Relaxed point defects in KZnH3 (P212121)

Each is one defect in a periodic cell, named by the atoms that it adds and removes. Nearby atoms may have rearranged, and its site needn't be the most stable one. Unless it was free, the lattice is the bulk crystal's, which may come from another functional.

One Zn vacancy (H48K16Zn15), relaxed in r2SCAN:
79
Lattice="9.2706 -5.5559 0 -18.5411 0 0 0 0 -12.3052" pbc="T T T"
H -6.123 -1.141 -11.783
H -1.521 -1.153 -11.699
H -15.408 -1.111 -11.684
H -10.77 -1.135 -11.698
Zn -12.466 -1.084 -11.387
Zn -7.802 -1.092 -11.41
Zn -3.22 -1.098 -11.417
Zn 1.429 -1.088 -11.393
H -8.093 -5.088 -11.074
H -3.464 -5.077 -11.137
H 1.192 -5.095 -11.137
H 5.788 -5.097 -11.13
K -5.733 -3.799 -10.876
K -10.366 -3.782 -10.577
K -1.093 -3.808 -10.593
K 3.535 -3.782 -10.522
H -7.985 -2.201 -10.263
H -3.51 -2.207 -10.288
H 1.183 -2.204 -10.274
H -12.711 -2.172 -10.238
H -5.737 -5.306 -8.563
H -1.191 -5.038 -8.207
H 8.056 -5.027 -8.204
H 3.44 -5.223 -8.07
H -5.8 -4.854 -7.968
K -3.423 -1.019 -7.878
K -8.268 -1.069 -7.827
K 1.043 -1.031 -7.85
H 3.487 -2.462 -7.696
K -12.698 -1.13 -7.736
H -10.46 -2.366 -7.408
H -1.157 -2.374 -7.424
Zn -10.68 -3.917 -7.057
Zn -1.457 -3.919 -7.08
Zn 3.204 -3.943 -7.106
H -7.797 -3.717 -6.881
H -3.136 -3.944 -6.784
H 1.519 -3.896 -6.808
H 6.132 -3.928 -6.801
H -10.097 -4.355 -5.565
H -5.368 -4.395 -5.567
H -0.757 -4.346 -5.614
H 3.817 -4.15 -5.567
Zn -8.31 -4.286 -5.458
Zn -3.785 -4.401 -5.253
Zn 5.505 -4.366 -5.3
Zn 0.928 -4.346 -5.288
H -17.335 -0.312 -5.175
H -3.577 -0.393 -5.082
H -8.029 -0.34 -4.99
H -12.583 -0.37 -4.943
K -15.077 -1.559 -4.496
K -1.194 -1.623 -4.523
K -5.844 -1.878 -4.445
K -10.405 -1.704 -4.449
H -8.151 -3.302 -4.181
H -3.354 -3.284 -4.16
H 1.151 -3.217 -4.171
H -12.731 -3.298 -4.145
H -5.731 -0.467 -2.108
H -15.033 -0.502 -2.012
H -10.361 -0.519 -2.029
H -1.15 -0.528 -2.043
K -8.087 -4.489 -1.813
K -3.36 -4.501 -1.808
K 1.241 -4.462 -1.753
K 5.845 -4.434 -1.721
H -5.782 -3.131 -1.295
H -10.418 -3.174 -1.143
H -1.119 -3.184 -1.128
H 3.476 -3.162 -1.108
Zn -5.5 -1.576 -0.983
Zn -14.79 -1.601 -0.873
Zn -10.138 -1.613 -0.883
Zn -0.891 -1.615 -0.894
H -13.092 -1.559 -0.573
H -8.446 -1.591 -0.577
H -3.817 -1.565 -0.62
H 0.809 -1.508 -0.589
